Relaxed crystal structures

BaSrO2 (Fd-3m), relaxed in r2SCAN+rVV10:
{"group": "Fd-3m", "origin": 2, "cell": {"a": 10.663}, "sites": [["Ba", "16c", 0, 0, 0], ["Sr", "16d", 0.5, 0.5, 0.5], ["O", "32e", 0.2553, 0.2553, 0.2553]]}

KSbO2 (Pbcm), relaxed in r2SCAN+rVV10:
{"group": "Pbcm", "cell": {"a": 7.501, "b": 7.46, "c": 5.686}, "sites": [["K", "4d", 0.3794, 0.9161, 0.25], ["Sb", "4d", 0.1322, 0.3939, 0.25], ["O", "4c", 0.2525, 0.25, 0], ["O", "4d", 0.302, 0.5787, 0.25]]}

LiSbO2 (P21/c), relaxed in r2SCAN+rVV10:
{"group": "P2_1/c", "cell": {"a": 8.891, "b": 5.219, "c": 4.924, "beta": 93.68}, "sites": [["Li", "4e", 0.0036, 0.2494, -0.0014], ["Sb", "4e", 0.3121, 0.0146, 0.2699], ["O", "4e", 0.0948, -0.0109, 0.263], ["O", "4e", 0.3153, 0.3809, 0.3809]]}

LiBiO2 (P21/c), relaxed in r2SCAN+rVV10:
{"group": "P2_1/c", "cell": {"a": 9.117, "b": 5.209, "c": 4.866, "beta": 91.95}, "sites": [["Li", "4e", 0.0028, 0.2494, -0.0002], ["Bi", "4e", 0.3177, 0.0054, 0.266], ["O", "4e", 0.0937, -0.0049, 0.2569], ["O", "4e", 0.3308, 0.407, 0.332]]}

LiSbO2 (P21/c), relaxed in r2SCAN+rVV10:
{"group": "P2_1/c", "cell": {"a": 4.869, "b": 17.728, "c": 5.521, "beta": 90.04}, "sites": [["Li", "4e", 0.22, 0.2133, 0.1031], ["Li", "4e", 0.2802, 0.713, 0.0584], ["Sb", "4e", 0.2571, 0.5988, 0.5113], ["Sb", "4e", 0.2427, 0.0985, 0.5556], ["O", "4e", 0.1522, 0.6185, 0.8578], ["O", "4e", 0.1773, 0.6966, 0.3934], ["O", "4e", 0.3227, 0.1964, 0.4379], ["O", "4e", 0.3479, 0.1187, 0.9023]]}

MgSnO2 (Pca21), relaxed in r2SCAN+rVV10:
{"group": "Pca2_1", "cell": {"a": 5.643, "b": 8.747, "c": 5.159}, "sites": [["Mg", "4a", 0.0708, 0.9126, 0.285], ["Sn", "4a", 0.5436, 0.6767, 0.2671], ["O", "4a", 0.4037, 0.9002, 0.169], ["O", "4a", 0.8735, 0.7529, 0.1369]]}

NaSbO2 (Pca21), relaxed in r2SCAN+rVV10:
{"group": "Pca2_1", "cell": {"a": 5.682, "b": 9.878, "c": 4.742}, "sites": [["Na", "4a", 0.0523, 0.9073, 0.31], ["Sb", "4a", 0.5313, 0.6805, 0.3318], ["O", "4a", 0.459, 0.8688, 0.3033], ["O", "4a", 0.875, 0.6938, 0.2426]]}

LiSbO2 (C2/c), relaxed in r2SCAN+rVV10:
{"group": "C2/c", "cell": {"a": 18.102, "b": 5.234, "c": 4.927, "beta": 104.98}, "sites": [["Li", "8f", 0.2484, 0.0007, 0.4985], ["Sb", "8f", 0.0913, 0.2377, 0.5882], ["O", "8f", 0.087, 0.1271, 0.1964], ["O", "8f", 0.202, 0.2577, 0.706]]}

LiSbO2 (Pbcn), relaxed in r2SCAN+rVV10:
{"group": "Pbcn", "cell": {"a": 17.709, "b": 5.534, "c": 4.866}, "sites": [["Li", "8d", 0.213, 0.3306, 0.0248], ["Sb", "8d", 0.0987, 0.7833, 0.0031], ["O", "8d", 0.1186, 0.1297, 0.8984], ["O", "8d", 0.1965, 0.6652, 0.9231]]}
